Relaxed structures: amorphous SiO2/HfO2 with an oxide layer of 50% Nd and 50% Ra

Each slab has the added oxide between SiO2 below and HfO2 above. Learned potentials melted, quenched and relaxed it. DFT then relaxed only its middle, for up to 12 steps.

A slab (Hf24Nd4O106Ra4Si24), relaxed in r2SCAN:
162
Lattice="10.5 0 0 0 10.5 0 0 0 30" pbc="T T F"
O 0.076 7.246 5.238
O 2.615 6.814 5.414
O 3.907 4.44 5.819
O 7.717 6.801 5.768
O 5.443 2.107 5.905
O 1.752 9.341 5.88
O 6.523 4.466 5.956
Si 1.427 7.761 5.99
O 3.986 0.092 6.064
O 5.176 6.732 6.057
Si 3.738 6.014 6.247
Si 9.23 7.217 6.168
O 6.92 10.473 6.25
Si 5.208 3.607 6.382
O 9.103 8.836 6.353
Si 6.545 5.991 6.524
Si 5.449 0.635 6.584
Si 2.524 10.424 6.812
O 1.488 1.186 7.038
Si 8.323 10.082 7.021
O 9.348 0.839 7.223
O 9.539 5.99 7.212
O 10.342 3.313 7.252
O 1.266 7.563 7.607
Si 0.108 1.765 7.732
O 3.376 6.123 7.832
O 5.057 3.62 7.998
Si 10.142 4.735 8.032
O 5.37 0.556 8.204
O 6.45 5.825 8.174
O 2.964 9.984 8.331
O 7.96 9.428 8.447
O 1.083 5.178 8.643
Si 2.001 6.512 8.603
Si 5.653 4.68 9.062
Si 4.172 0.146 9.209
O 0.347 1.511 9.29
O 9.206 4.554 9.338
O 4.066 1.684 9.934
O 4.238 4.539 9.971
O 6.723 4.125 10.093
Si 7.892 9.623 10.146
O 8.479 2.311 10.446
O 4.272 9.575 10.371
O 1.947 3.013 10.497
Si 3.561 3.137 10.482
Si 8.277 3.895 10.473
O 6.692 0.054 10.609
Si 1.155 1.58 10.676
O 9.247 10.367 10.789
O 7.914 8.167 10.934
O 2.024 0.277 11.059
Si 9.048 1.276 11.588
Si 3.221 9.756 11.612
O 2.646 8.257 11.795
O 0.114 1.834 11.913
O 8.474 4.418 11.986
O 3.853 3.13 12.095
Nd 5.877 1.422 12.278
O 3.97 5.876 12.3
Si 7.999 7.807 12.551
O 5.936 4.125 12.839
O 4.023 10.387 12.82
O 8.184 1.401 12.903
O 7.125 6.443 12.861
Si 3.04 7.1 12.883
O 9.55 7.353 12.921
Si 4.351 4.458 12.995
O 1.591 6.364 13.095
Si 7.388 4.872 13.165
O 7.376 8.92 13.515
Nd 1.282 3.651 13.943
Si 0.209 6.766 13.916
O 3.728 7.734 14.158
O 5.657 1.259 14.417
O 3.526 4.267 14.358
O 10.406 5.286 14.52
O 7.72 4.442 14.636
Nd 5.438 9.361 14.729
O 0.473 7.836 15.084
O 1.118 1.991 15.418
Ra 7.989 1.897 15.68
Nd 0.938 9.89 16.035
Ra 8.246 6.562 16.243
O 5.866 7.937 16.514
O 6.156 0.1 16.593
Ra 4.178 1.91 16.597
Ra 3.297 6.706 16.578
O 3.001 9.803 16.689
O 9.938 0.698 17.248
O 9.615 3.733 17.293
Hf 0.664 2.494 17.39
O 2.283 3.778 17.374
O 8.169 8.642 17.895
Hf 6.164 9.262 18.08
O 0.825 9.005 18.249
O 1.671 1.064 18.573
O 4.262 8.276 18.582
O 4.469 0.363 18.834
O 8.067 5.917 18.783
Hf 9.441 9.821 18.844
O 7.662 0.371 18.908
O 4.091 5.599 18.89
O 0.865 5.88 18.916
Hf 2.769 9.669 18.859
Hf 9.53 4.617 19.172
Hf 2.459 4.521 19.327
O 0.651 3.285 19.426
O 5.959 2.647 19.755
O 6.28 8.2 19.989
O 8.653 3.268 20.184
Hf 4.449 7.006 20.276
O 2.533 8.194 20.334
O 9.557 8.273 20.294
Hf 7.592 1.666 20.4
O 2.944 2.9 20.41
Hf 7.791 6.988 20.435
Hf 4.513 1.545 20.458
Hf 1.141 1.65 20.488
Hf 0.805 7.171 20.475
O 9.822 0.61 20.605
O 2.636 0.318 20.883
O 2.533 5.731 20.982
O 9.669 5.75 20.96
O 6.106 5.87 20.973
O 6.077 0.417 21.085
O 0.882 1.642 22.596
O 4.373 1.641 22.596
O 7.879 1.637 22.594
O 0.885 6.889 22.577
O 4.368 6.889 22.578
O 7.878 6.883 22.575
O 0.88 4.359 22.789
O 4.38 4.36 22.789
O 7.88 4.355 22.78
O 0.883 9.613 22.779
O 4.378 9.614 22.779
O 7.88 9.61 22.772
Hf 2.63 0.233 23.076
Hf 6.131 0.227 23.071
Hf 9.632 0.227 23.072
Hf 2.63 5.477 23.067
Hf 6.131 5.471 23.063
Hf 9.63 5.47 23.063
Hf 0.88 2.89 24.183
Hf 4.38 2.89 24.183
Hf 7.88 2.888 24.179
Hf 0.882 8.137 24.163
Hf 4.378 8.138 24.164
Hf 7.881 8.136 24.159
O 6.13 1.592 24.549
O 2.629 6.844 24.542
O 6.128 6.842 24.529
O 9.631 6.84 24.531
O 2.629 1.594 24.559
O 9.63 1.59 24.551
O 2.63 4.039 24.602
O 6.133 4.036 24.601
O 9.627 4.035 24.6
O 2.63 9.287 24.595
O 6.132 9.283 24.59
O 9.629 9.28 24.589

A slab (Hf24Nd4O106Ra4Si24), relaxed in r2SCAN:
162
Lattice="10.5 0 0 0 10.5 0 0 0 30" pbc="T T F"
O 3.287 2.171 5.343
O 3.533 9.895 5.287
O 1.272 0.677 5.375
O 3.229 7.18 5.636
O 9.991 2.781 5.729
Si 2.821 0.724 5.89
O 2.45 4.68 5.853
O 5.011 3.895 6.03
O 9.232 0.253 6.079
Si 0.002 1.269 6.136
O 7.404 2.807 6.186
Si 3.462 3.5 6.249
Si 3.416 8.642 6.317
Si 2.376 6.126 6.547
Si 8.826 3.444 6.657
O 0.836 6.633 6.709
O 8.62 5.064 6.756
Si 6.089 3.212 7.034
O 1.993 8.897 7.113
O 7.237 9.408 7.204
O 4.726 8.61 7.25
O 6.768 6.92 7.45
Si 8.752 9.887 7.378
O 3.221 0.674 7.496
Si 0.744 7.982 7.64
O 9.786 8.64 7.551
O 0.48 1.343 7.696
O 3.233 3.182 7.849
O 5.498 1.942 7.856
Si 7.53 5.58 7.872
Si 6.188 8.374 7.868
O 6.457 4.384 8.085
O 3.021 6.167 8.062
O 9.069 2.975 8.199
Si 3.953 1.817 8.398
O 8.807 0.345 8.697
Si 9.789 1.639 8.756
O 1.096 7.585 9.172
O 8.216 5.723 9.365
Si 2.511 6.829 9.477
O 6.133 8.487 9.468
O 3.803 1.734 9.981
O 3.59 7.918 9.994
O 10.414 1.875 10.203
O 2.244 5.74 10.605
Si 5.042 8.185 10.648
Si 8.171 5.161 10.896
O 6.877 4.135 11.087
O 9.432 4.119 11.28
O 5.573 6.802 11.399
O 8.135 1.83 11.469
Si 3.824 2.277 11.512
Si 9.649 2.518 11.468
O 5.178 9.365 11.705
O 3.44 3.813 11.759
Si 6.87 2.761 11.937
O 5.398 2.086 11.995
O 8.281 6.313 12.003
Si 2.572 5.164 12.091
O 2.736 1.37 12.313
O 0.063 2.13 12.735
Nd 7.269 8.91 12.783
O 1.246 4.961 12.926
O 3.529 6.253 12.872
Si 5.142 6.418 12.943
Si 1.403 1.383 13.319
O 9.438 8.523 13.379
O 1.06 10.269 13.414
O 7.406 3.093 13.48
O 5.639 4.991 13.57
Nd 9.978 6.097 13.659
O 5.716 7.566 13.908
O 7.219 0.153 14.182
Ra 3.938 9.794 14.212
Si 0.136 9.186 14.254
Si 6.754 4.261 14.456
O 0.998 7.799 14.527
O 1.897 1.99 14.692
O 7.884 5.238 15.057
Hf 7.617 1.667 15.386
O 6.184 3.258 15.615
O 10.092 9.924 15.587
O 0.014 5.484 15.943
O 9.22 2.709 15.995
O 2.691 5.345 16.056
O 2.348 9.13 16.335
Nd 1.489 3.461 16.381
Hf 1.616 7.034 16.411
O 5.1 9.169 16.389
Hf 8.925 4.63 16.916
Ra 5.062 5.902 16.87
O 6.964 1.064 17.097
Hf 0.658 9.911 17.382
Ra 7.67 8.702 17.514
O 1.161 1.46 17.625
O 0.276 7.871 17.617
O 2.971 7.233 17.925
Hf 3.873 9.08 17.858
O 7.606 3.444 18.083
O 7.997 5.963 18.094
Hf 5.784 2.37 18.247
O 3.563 2.969 18.281
O 10.207 4.022 18.396
O 9.57 10.135 18.535
O 5.324 7.872 18.693
O 4.547 0.54 18.76
Nd 9.162 1.798 18.828
O 2.126 9.941 18.913
Hf 2.46 1.437 19.22
O 5.58 4.294 19.209
O 6.673 1.695 19.823
Hf 7.78 4.853 19.817
O 1.983 4.8 19.911
O 0.892 2.141 20.213
Hf 3.867 4.248 20.248
Ra 1.353 7.558 20.211
Hf 0.239 4.048 20.489
Hf 5.488 0.286 20.63
Hf 5.549 7.616 20.626
O 6.745 9.319 20.586
O 8.851 3.095 20.708
O 9.474 5.683 20.718
O 6.809 6.165 20.824
O 3.762 2.323 20.909
O 3.985 6.141 20.981
O 4.048 9.343 20.972
O 5.159 0.712 22.622
O 10.41 0.703 22.637
O 5.16 4.21 22.623
O 10.412 4.204 22.639
O 5.16 7.711 22.619
O 10.412 7.706 22.64
O 2.632 0.707 22.818
O 7.884 0.716 22.829
O 2.634 4.21 22.821
O 7.886 4.213 22.828
O 2.631 7.709 22.817
O 7.888 7.714 22.828
Hf 3.751 2.459 23.104
Hf 9.002 2.462 23.123
Hf 3.75 5.961 23.104
Hf 9.003 5.962 23.124
Hf 3.75 9.459 23.101
Hf 9.002 9.465 23.122
Hf 1.17 0.705 24.217
Hf 6.411 0.715 24.211
Hf 1.171 4.206 24.218
Hf 6.412 4.213 24.211
Hf 1.17 7.707 24.218
Hf 6.412 7.714 24.208
O 2.321 2.456 24.636
O 5.121 2.466 24.579
O 7.562 2.466 24.646
O 10.379 2.456 24.592
O 2.318 5.961 24.636
O 5.119 5.967 24.578
O 7.559 5.964 24.641
O 10.375 5.955 24.597
O 2.319 9.454 24.636
O 5.119 9.464 24.575
O 7.559 9.465 24.642
O 10.375 9.463 24.596

A slab (Hf24Nd4O106Ra4Si24), relaxed in r2SCAN:
162
Lattice="10.5 0 0 0 10.5 0 0 0 30" pbc="T T F"
O 6.418 1.572 5.48
O 6.151 4.342 5.506
O 4.098 6.416 5.481
O 1.29 6.825 5.525
O 9.166 7.465 5.625
O 8.534 3.008 5.653
O 7.341 9.453 5.787
Si 6.956 3.012 6.049
O 4.811 10.078 6.045
O 0.769 2.7 6.052
O 10.021 4.987 6.115
Si 5.498 5.743 6.113
O 6.619 6.899 6.057
Si 6.309 0.128 6.239
Si 2.75 7.057 6.22
Si 10.364 6.546 6.255
Si 7.791 7.989 6.34
O 2.642 0.963 6.51
Si 9.867 3.431 6.46
O 2.774 8.665 6.451
Si 3.431 10.082 6.874
Si 2.055 2.389 7.008
O 3.116 3.634 7.029
O 5.06 5.32 7.62
O 2.64 6.227 7.614
O 6.863 2.955 7.683
O 6.517 0.387 7.824
O 10.346 6.828 7.866
O 8.091 8.083 7.947
O 9.66 3.035 8.035
Si 3.524 4.917 7.973
O 3.594 10.123 8.48
O 1.585 2.335 8.566
Si 6.589 1.735 8.71
Si 9.029 7.041 8.787
O 8.13 5.674 8.96
O 10.14 0.489 9.069
Si 0.056 2.095 9.078
O 5.02 1.953 9.246
O 3.294 4.655 9.537
O 9.666 8.182 9.851
O 5.806 6.516 9.984
Si 3.119 9.606 9.958
O 7.471 1.739 10.066
Si 10.319 9.685 10.092
Si 7.106 5.584 10.232
O 1.501 9.587 10.227
O 1.586 6.644 10.443
O 3.92 8.268 10.36
O 0.199 2.635 10.608
O 6.662 4.107 10.621
Si 4.321 1.734 10.676
Si 2.573 5.481 10.75
O 2.901 2.382 10.946
O 3.926 0.152 10.978
Si 4.83 7.167 11.095
Si 6.971 2.668 11.358
O 7.927 6.332 11.423
O 9.547 10.111 11.45
Si 1.509 2.867 11.604
O 3.856 6.02 11.702
O 5.437 2.137 11.804
O 1.764 4.465 11.759
O 5.816 7.764 12.286
O 7.976 2.842 12.548
Si 7.342 7.139 12.722
Si 8.497 9.951 12.72
O 6.976 10.39 12.704
Ra 0.847 7.23 12.789
O 1.167 2.248 13.023
O 8.47 8.297 13.026
Nd 4.626 10.11 13.357
O 2.916 8.81 13.554
O 9.431 0.168 13.851
Nd 9.765 3.019 13.897
O 7.206 6.185 13.953
O 0.047 5.066 14.6
Ra 4.967 5.141 14.937
O 2.693 6.457 15.192
O 3.924 0.037 15.539
Si 9.499 0.193 15.512
O 8.912 1.764 15.734
O 0.594 0.03 15.841
O 2.841 3.716 15.836
Nd 2.371 8.641 15.828
Hf 1.42 5.131 16.066
Ra 8.585 7.079 16.081
O 8.412 9.7 16.102
Nd 2.36 1.666 16.478
O 6.677 3.687 16.738
O 0.716 7.015 16.728
O 0.307 3.362 16.811
O 6.12 6.815 16.794
Hf 8.54 3.04 17.289
Ra 6.108 10.411 17.337
O 4.308 1.952 18.196
O 9.189 4.738 18.279
O 4.293 5.17 18.381
O 9.725 8.511 18.428
O 2.143 8.771 18.409
O 9.629 1.843 18.517
Hf 5.572 3.51 18.461
O 1.504 5.204 18.477
O 4.833 8.501 18.564
O 1.75 1.712 18.703
Hf 5.73 6.705 18.664
Hf 0.775 7.322 18.701
O 7.207 2.309 18.799
Hf 0.556 3.369 18.93
O 6.653 4.883 19.518
O 7.492 7.202 19.541
O 7.426 10.274 19.705
Hf 3.277 1.835 20.003
Hf 3.453 8.597 19.963
Hf 8.689 8.772 20.035
Hf 8.528 1.401 20.1
Hf 3.056 5.237 20.051
Hf 8.479 5.353 20.063
O 2.092 6.999 20.27
O 4.574 3.391 20.447
O 1.998 3.526 20.402
O 9.608 3.491 20.528
O 4.569 6.846 20.533
O 9.87 6.868 20.483
O 4.051 10.494 20.462
O 9.854 10.438 20.606
O 3.336 1.687 22.18
O 8.586 1.687 22.183
O 3.336 5.189 22.18
O 8.586 5.188 22.182
O 3.337 8.687 22.18
O 8.587 8.686 22.182
O 0.614 1.684 22.382
O 5.865 1.687 22.378
O 0.614 5.184 22.381
O 5.865 5.186 22.377
O 0.615 8.685 22.379
O 5.864 8.687 22.377
Hf 4.753 3.437 22.663
Hf 10.002 3.434 22.668
Hf 4.752 6.936 22.663
Hf 10.002 6.934 22.668
Hf 4.754 10.438 22.664
Hf 10.004 10.433 22.667
Hf 2.09 1.684 23.767
Hf 7.339 1.685 23.768
Hf 2.09 5.183 23.767
Hf 7.339 5.185 23.768
Hf 2.091 8.683 23.766
Hf 7.338 8.686 23.767
O 3.385 3.436 24.136
O 8.635 3.437 24.141
O 3.386 6.937 24.139
O 8.635 6.936 24.142
O 3.387 10.436 24.137
O 8.636 10.435 24.14
O 0.944 3.434 24.195
O 6.194 3.437 24.191
O 0.946 6.934 24.192
O 6.194 6.937 24.189
O 0.945 10.433 24.193
O 6.194 10.437 24.189

A slab (Hf24Nd4O106Ra4Si24), relaxed in r2SCAN:
162
Lattice="10.5 0 0 0 10.5 0 0 0 30" pbc="T T F"
O 2.559 4.74 5.299
O 4.433 6.752 5.313
O 5.259 4.156 5.369
O 10.474 4.151 5.636
Si 4.066 5.213 5.747
O 2.59 8.597 5.745
O 5.133 9.379 5.809
O 5.955 1.586 5.854
O 7.864 3.404 6.046
O 10.284 9.016 6.024
Si 6.244 3.152 6.233
Si 4.122 8.143 6.152
Si 1.242 4.993 6.251
O 0.971 6.608 6.282
O 7.634 10.082 6.31
Si 6.064 0.06 6.467
Si 1.165 8.214 6.453
Si 9.262 3.897 6.711
Si 8.955 9.348 6.949
O 3.843 5.244 7.346
O 9.126 5.378 7.353
O 8.441 7.936 7.523
O 4.256 7.725 7.75
O 5.896 3.523 7.779
O 1.379 4.453 7.802
O 9.848 2.943 7.925
O 5.434 0.229 7.967
O 1.408 8.662 7.986
O 6.817 6.023 8.127
Si 8.358 6.497 8.203
O 9.446 10.3 8.163
Si 3.867 6.323 8.54
Si 6.134 4.733 8.84
Si 0.545 3.571 8.9
O 2.585 6.73 9.42
Si 5.775 0.592 9.549
O 1.447 2.317 9.46
Si 1.752 8.148 9.477
O 7.365 0.43 9.597
O 4.873 5.518 9.563
O 8.829 6.487 9.723
Si 8.852 10.381 9.66
O 7.111 4.202 10.023
O 2.551 9.389 10.037
O 5.648 2.087 10.229
O 0.149 4.476 10.191
O 8.684 8.949 10.33
O 0.523 7.781 10.452
O 4.905 10.177 10.544
O 9.803 0.772 10.609
Si 9.448 7.604 10.744
Si 1.916 2.231 11.011
Si 6.657 3.017 11.131
Si 3.437 9.952 11.27
O 2.392 3.737 11.431
O 2.742 0.986 11.495
O 8.066 2.342 11.682
Si 0.846 4.317 11.676
O 0.4 2.602 11.92
Si 9.476 1.57 11.998
O 8.954 7.172 12.171
O 5.981 3.859 12.281
Nd 6.966 5.958 12.252
O 3.39 9.05 12.535
O 0.704 5.412 12.754
O 9.681 0.791 13.345
Ra 3.083 6.579 13.551
O 6.049 7.465 13.656
O 8.136 4.948 13.783
Ra 9.5 7.212 14.669
Si 5.84 7.954 15.184
O 5.061 9.426 15.25
O 3.769 1.468 15.265
Hf 7.653 3.811 15.287
O 3.503 4.204 15.326
Nd 0.62 0.951 15.393
O 5.926 2.882 15.404
O 9.083 2.578 15.738
O 1.464 6.845 15.714
O 2.439 9.882 15.746
Si 4.353 2.923 15.817
Si 3.94 10.452 15.9
O 5.199 6.713 16.032
O 7.229 8.13 16.058
O 10.33 9.488 16.157
O 7.754 5.244 16.623
Ra 7.789 0.175 16.851
Hf 1.408 8.419 16.943
Nd 3.467 5.596 17.244
O 0.825 1.812 17.448
O 3.393 7.939 17.373
O 4.44 0.208 17.452
O 4.273 3.028 17.458
Ra 10.383 4.441 17.575
Hf 6.809 6.775 17.667
O 1.037 7.088 18.419
O 6.802 1.667 18.618
O 8.498 7.01 18.617
O 5.426 5.653 18.702
O 1.906 9.82 18.664
Hf 3.826 9.138 18.843
O 5.908 8.457 18.878
Hf 4.874 1.794 18.987
O 9.421 0.329 19.154
O 2.178 4.954 19.188
Hf 0.956 1.044 19.261
O 8.706 4.495 19.532
O 2.777 2.104 19.896
O 0.239 2.8 20.131
O 4.735 0.045 20.164
Hf 1.708 6.868 20.244
Nd 8.276 2.42 20.271
O 5.62 3.081 20.346
Hf 8.921 6.272 20.427
O 3.423 7.907 20.35
Hf 5.431 4.954 20.584
O 10.444 7.871 20.649
Hf 1.896 3.739 20.73
Hf 9.335 9.529 20.73
Hf 6.129 9.146 20.801
O 7.786 8.085 20.888
O 7.412 0.146 21.179
O 0.43 5.444 21.163
O 0.318 0.244 21.265
O 3.584 5.274 21.251
O 7.168 5.607 21.273
O 2.036 4.161 22.861
O 5.537 4.161 22.861
O 9.039 4.16 22.86
O 2.038 9.409 22.862
O 5.536 9.41 22.862
O 9.039 9.41 22.863
O 2.038 1.435 23.054
O 5.537 1.436 23.056
O 9.035 1.436 23.054
O 2.037 6.687 23.052
O 5.537 6.687 23.056
O 9.037 6.686 23.054
Hf 0.285 0.321 23.344
Hf 3.787 0.321 23.345
Hf 7.286 0.321 23.345
Hf 0.286 5.571 23.343
Hf 3.786 5.572 23.343
Hf 7.286 5.572 23.343
Hf 2.038 2.907 24.444
Hf 5.537 2.907 24.444
Hf 9.037 2.908 24.444
Hf 2.037 8.157 24.445
Hf 5.538 8.157 24.446
Hf 9.038 8.157 24.446
O 0.286 4.201 24.817
O 3.786 4.201 24.817
O 7.289 4.2 24.817
O 7.287 9.45 24.819
O 0.288 9.451 24.819
O 3.787 9.451 24.82
O 0.286 1.76 24.867
O 3.787 1.76 24.87
O 7.286 1.759 24.872
O 0.287 7.009 24.868
O 3.786 7.009 24.869
O 7.287 7.009 24.871

A slab (Hf24Nd4O106Ra4Si24), relaxed in r2SCAN:
162
Lattice="10.5 0 0 0 10.5 0 0 0 30" pbc="T T F"
O 8.712 0.802 5.414
O 0.924 1.578 5.529
O 3.571 0.845 5.581
O 3.072 6.178 5.57
O 9.361 3.34 5.656
O 2.744 3.464 5.67
O 6.132 10.405 5.812
O 8.337 8.736 5.856
Si 9.87 1.815 5.994
O 0.664 5.128 5.978
O 4.128 8.732 6.04
Si 2.43 1.911 6.098
O 8.807 6.131 6.066
Si 2.249 4.91 6.218
Si 7.721 10.218 6.158
Si 4.583 10.281 6.339
Si 9.651 4.77 6.4
Si 3.612 7.319 6.626
Si 8.448 7.494 6.896
O 4.711 6.505 7.505
O 9.931 1.533 7.598
O 7.008 7.413 7.59
O 2.352 7.602 7.636
O 2.51 1.845 7.725
O 2.392 4.998 7.843
O 7.852 10.403 7.77
O 4.439 0.126 7.942
O 9.295 4.494 7.973
O 9.434 7.773 8.174
O 7.606 2.42 8.266
O 6.715 4.896 8.354
Si 6.062 6.389 8.365
Si 8.604 1.15 8.451
Si 3.667 1.329 8.744
Si 7.96 3.932 8.725
Si 2.115 6.365 8.675
O 4.771 2.489 9.12
O 0.764 6.638 9.481
Si 9.823 7.313 9.661
O 2.938 0.615 9.945
O 3.19 6.35 9.933
O 5.796 6.901 9.891
O 8.782 0.849 9.99
O 8.345 3.759 10.306
O 9.02 6.114 10.439
Si 4.636 3.093 10.688
O 5.143 4.628 10.666
O 9.493 8.52 10.681
Si 4.563 6.155 10.753
O 0.46 4.116 11.029
Si 9.447 4.66 11.095
O 3.05 3.297 11.152
O 1.207 9.603 11.242
Si 2.152 0.385 11.301
O 1.142 1.617 11.628
Nd 7.456 0.897 11.73
O 5.5 2.193 11.673
Si 1.575 3.195 11.842
Si 10.271 9.243 11.921
O 4.769 6.637 12.262
O 3.339 0.209 12.377
O 8.971 4.905 12.632
Nd 7.056 6.488 12.598
O 9.459 10.427 12.614
O 8.354 2.431 12.96
O 0.105 8.123 13.045
O 1.504 3.358 13.419
Si 8.293 3.836 13.759
Si 3.309 10.198 13.919
O 6.9 4.629 14.043
O 7.4 8.073 13.998
O 2.558 8.742 13.952
Nd 10.486 1.601 14.219
Si 0.99 8.365 14.386
O 4.794 10.153 14.502
O 2.384 0.743 14.726
Ra 4.104 2.945 14.684
O 9.202 3.507 15.021
O 1.131 6.991 15.164
O 0.471 9.609 15.314
Ra 3.922 6.959 15.613
Si 7.588 8.423 15.596
O 7.688 10.043 15.932
O 5.886 1.798 16.109
O 8.822 7.539 16.183
O 6.152 8.188 16.344
O 0.513 1.725 16.409
Hf 5.639 10.383 16.401
Hf 1.756 10.473 16.792
O 3.11 4.636 17.042
O 0.348 5.03 16.983
Hf 0.089 6.943 16.97
O 2.91 1.74 17.121
Ra 7.615 3.758 17.115
O 3.687 9.598 17.073
Hf 1.24 3.329 17.487
O 1.644 8.274 17.515
O 5.609 0.42 18.459
O 9.999 3.134 18.523
O 4.553 6.87 18.526
Ra 8.775 10.465 18.597
O 0.911 0.126 18.661
Hf 3.892 1.819 18.805
O 5.152 3.484 18.751
O 9.797 7.207 18.806
Hf 3.585 5.071 18.949
Hf 3.186 8.365 18.897
O 2.447 3.253 19.231
O 2.078 6.309 19.357
O 3.287 0.075 19.7
O 7.646 2.252 19.907
O 7.539 4.843 19.933
O 7.125 9.155 20.081
Hf 9.336 3.369 20.299
Nd 6.53 6.976 20.346
Hf 0.44 7.043 20.355
Hf 5.579 10.286 20.377
Hf 6.155 3.494 20.503
O 1.956 8.535 20.457
Hf 1.221 10.386 20.619
O 4.953 1.766 20.839
O 4.847 5.156 20.784
O 4.66 8.578 20.753
O 10.252 1.614 20.882
O 10.101 5.218 20.884
O 10.136 8.942 20.885
O 3.094 3.453 22.48
O 8.349 3.471 22.48
O 3.1 6.942 22.486
O 8.352 6.97 22.478
O 3.093 10.465 22.489
O 8.346 10.459 22.488
O 0.371 3.464 22.681
O 5.623 3.462 22.667
O 0.379 6.965 22.678
O 5.625 6.958 22.669
O 0.372 10.461 22.694
O 5.618 10.463 22.683
Hf 4.502 1.713 22.97
Hf 9.759 1.714 22.972
Hf 4.503 5.208 22.964
Hf 9.759 5.216 22.965
Hf 4.511 8.707 22.967
Hf 9.759 8.711 22.977
Hf 1.843 3.46 24.069
Hf 7.087 3.466 24.06
Hf 1.842 6.956 24.071
Hf 7.093 6.961 24.06
Hf 1.844 10.46 24.077
Hf 7.09 10.463 24.068
O 3.133 1.713 24.446
O 8.379 1.72 24.434
O 3.132 5.199 24.44
O 8.38 5.22 24.431
O 3.135 8.703 24.434
O 8.382 8.712 24.443
O 0.692 1.714 24.502
O 5.94 1.719 24.493
O 0.69 5.214 24.498
O 5.938 5.213 24.489
O 0.694 8.706 24.507
O 5.943 8.709 24.491

A slab (Hf24Nd4O106Ra4Si24), relaxed in r2SCAN:
162
Lattice="10.5 0 0 0 10.5 0 0 0 30" pbc="T T F"
O 4.519 5.859 5.318
O 4.384 8.617 5.42
O 6.736 7.377 5.457
O 4.951 3.143 5.653
O 8.844 5.83 5.796
Si 5.155 7.275 5.841
O 5.227 0.574 5.855
O 8.979 3.137 5.995
O 2.621 10.382 6.107
O 0.638 4.596 6.252
Si 4.517 4.554 6.309
Si 4.161 9.939 6.327
Si 8.043 7.101 6.392
O 8.569 0.456 6.501
Si 9.541 4.578 6.511
O 9.036 8.365 6.454
O 1.422 2.11 6.562
Si 5.426 1.963 6.67
Si 8.461 1.982 7.016
O 3.075 4.313 7.003
Si 1.598 0.597 7.143
Si 1.624 3.633 7.116
O 6.899 2.22 7.236
Si 9.264 9.726 7.291
O 0.322 10.137 7.335
O 5.689 4.797 7.416
O 5.017 7.252 7.468
O 7.51 6.721 7.89
O 4.508 1.939 8.024
O 4.37 9.854 7.966
O 9.303 4.631 8.145
Si 6.006 6.187 8.189
O 9.339 2.092 8.398
O 2.257 0.732 8.621
O 1.1 3.578 8.669
Si 3.866 0.668 8.807
O 8.564 9.489 8.758
Si 10.008 3.449 9.03
O 5.722 5.97 9.737
O 4.236 0.568 10.374
Si 8.812 9.636 10.367
O 9.822 3.64 10.606
O 9.892 8.438 10.701
O 7.312 9.19 10.946
O 9.212 0.52 11.029
Si 5.726 5.524 11.293
O 1.639 4.624 11.472
O 4.785 8.704 11.465
O 6.688 4.325 11.704
O 4.173 5.347 11.733
Si 3.968 10.103 11.688
Si 0.056 4.545 11.756
O 9.797 6.01 11.788
Ra 6.878 1.717 11.977
O 6.474 6.821 12.029
Si 10.136 7.597 12.039
Si 6.309 8.432 11.957
O 2.382 9.871 11.969
Si 2.905 4.729 12.528
O 1.162 7.641 12.567
O 4.67 0.293 12.933
O 3.272 3.141 12.924
O 9.004 8.07 13.127
O 10.166 3.855 13.153
Si 1.823 8.972 13.261
Nd 0.128 1.303 13.378
O 6.662 8.979 13.467
Nd 7.949 5.394 13.63
O 8.517 0.345 13.756
O 2.414 5.475 13.838
Si 8.214 9.273 13.993
O 0.581 9.662 13.986
O 3.09 8.792 14.263
Si 3.444 2.458 14.401
O 5.757 5.409 14.384
O 2.52 1.146 14.576
O 4.996 1.902 14.724
O 7.533 3.381 14.765
Hf 4.271 10.283 15.002
O 9.445 6.148 15.227
Nd 0.777 4.713 15.335
O 0.135 2.273 15.396
Hf 5.727 3.781 15.355
O 8.463 8.97 15.542
O 3.303 3.552 15.575
Ra 3.908 6.656 15.956
Hf 10.157 7.865 16.13
O 5.301 9.006 16.104
O 1.299 6.825 16.358
Ra 8.277 1.347 16.495
O 3.783 0.303 16.934
O 0.711 9.639 16.864
Nd 1.566 1.474 17.029
O 5.724 4.479 17.137
O 1.253 4.094 17.578
O 9.616 7.739 18.04
Hf 4.932 9.456 18.073
O 10.031 1.883 18.448
O 6.852 10.25 18.356
O 6.477 2.268 18.545
O 6.339 7.834 18.649
O 3.212 8.131 18.573
Hf 1.202 8.929 18.648
Si 2.322 4.279 18.735
O 3.65 5.296 18.681
O 3.132 2.826 18.797
Hf 5.272 3.729 18.891
O 2.02 0.169 19.118
Hf 8.243 8.908 19.128
O 10.101 9.759 19.527
Ra 9.55 4.813 19.844
O 6.562 4.873 19.815
O 4.687 0.074 19.859
O 1.685 4.976 20.056
Hf 6.532 1.075 20.167
Hf 9.877 1.136 20.245
Hf 2.891 6.713 20.169
Hf 3.069 1.358 20.302
Hf 6.377 6.721 20.275
O 1.327 7.795 20.523
O 8.152 7.537 20.634
O 8.051 10.343 20.569
O 8.27 2.397 20.736
O 4.83 2.522 20.729
O 1.182 2.145 20.789
O 4.636 7.489 20.792
O 2.97 1.164 22.398
O 6.462 1.162 22.399
O 9.957 1.161 22.4
O 2.966 6.42 22.373
O 6.459 6.415 22.377
O 9.958 6.416 22.374
O 2.966 3.69 22.583
O 6.462 3.688 22.593
O 9.962 3.687 22.589
O 2.968 8.947 22.571
O 6.471 8.945 22.574
O 9.966 8.945 22.572
Hf 1.215 2.576 22.881
Hf 4.713 2.572 22.885
Hf 8.211 2.574 22.886
Hf 1.217 7.83 22.852
Hf 4.718 7.828 22.853
Hf 8.217 7.827 22.856
Hf 2.965 5.168 23.962
Hf 6.462 5.168 23.969
Hf 9.963 5.168 23.964
Hf 2.969 10.406 23.975
Hf 6.469 10.406 23.978
Hf 9.967 10.406 23.977
O 1.213 6.46 24.323
O 4.711 6.46 24.331
O 8.211 6.46 24.332
O 1.216 1.201 24.351
O 4.715 1.2 24.36
O 8.211 1.202 24.361
O 1.216 4.02 24.398
O 4.71 4.018 24.405
O 8.214 4.021 24.404
O 1.218 9.258 24.39
O 4.72 9.256 24.39
O 8.22 9.257 24.395
